Relaxed crystal structures

Y2Os (I4/mcm), relaxed in r2SCAN:
{"group": "I4/mcm", "cell": {"a": 6.802, "c": 6.345}, "sites": [["Y", "8h", 0.1844, 0.6844, 0], ["Os", "4a", 0, 0, 0.25]]}

Y2Os (Pnma), relaxed in r2SCAN:
{"group": "Pnma", "cell": {"a": 7.499, "b": 4.308, "c": 8.929}, "sites": [["Y", "4c", 0.8508, 0.25, 0.0669], ["Y", "4c", 0.9812, 0.25, 0.6653], ["Os", "4c", 0.2467, 0.25, 0.1189]]}

Y5Ge6 (Cmmm), relaxed in r2SCAN:
{"group": "Cmmm", "cell": {"a": 3.971, "b": 29.012, "c": 4.262}, "sites": [["Y", "2a", 0, 0, 0], ["Y", "4i", 0, 0.3856, 0], ["Y", "4j", 0, 0.1992, 0.5], ["Ge", "4i", 0, 0.2813, 0], ["Ge", "4j", 0, 0.0996, 0.5], ["Ge", "4j", 0, 0.4581, 0.5]]}

Y4Ge3 (I-43d), relaxed in revTPSS:
{"group": "I-43d", "cell": {"a": 8.789}, "sites": [["Y", "16c", 0.0659, 0.0659, 0.0659], ["Ge", "12a", 0.375, 0, 0.25]]}

Y5Ge4 (Pnma), relaxed in revTPSS:
{"group": "Pnma", "cell": {"a": 7.585, "b": 14.624, "c": 7.683}, "sites": [["Y", "4c", 0.2928, 0.25, 0.0005], ["Y", "8d", 0.1275, 0.1183, 0.338], ["Y", "8d", 0.979, 0.0997, 0.8222], ["Ge", "4c", 0.9232, 0.25, 0.1153], ["Ge", "4c", 0.1741, 0.25, 0.6365], ["Ge", "8d", 0.2139, 0.9565, 0.5347]]}

Y5Ge3 (P63/mcm), relaxed in revTPSS:
{"group": "P6_3/mcm", "cell": {"a": 8.468, "c": 6.36}, "sites": [["Y", "4d", "1/3", "2/3", 0], ["Y", "6g", 0.243, 0, 0.25], ["Ge", "6g", 0.6059, 0, 0.25]]}

Y4As3 (R-3m), relaxed in r2SCAN:
{"group": "R-3m", "cell": {"a": 4.086, "c": 39.011}, "sites": [["Y", "6c", 0, 0, 0.1266], ["Y", "6c", 0, 0, 0.3754], ["As", "3a", 0, 0, 0], ["As", "6c", 0, 0, 0.2466]]}

Y4As3 (I-43d), relaxed in r2SCAN:
{"group": "I-43d", "cell": {"a": 8.726}, "sites": [["Y", "16c", 0.0663, 0.0663, 0.0663], ["As", "12a", 0.375, 0, 0.25]]}

Y4As3 (I-43d), relaxed in revTPSS:
{"group": "I-43d", "cell": {"a": 8.658}, "sites": [["Y", "16c", 0.0676, 0.0676, 0.0676], ["As", "12a", 0.375, 0, 0.25]]}
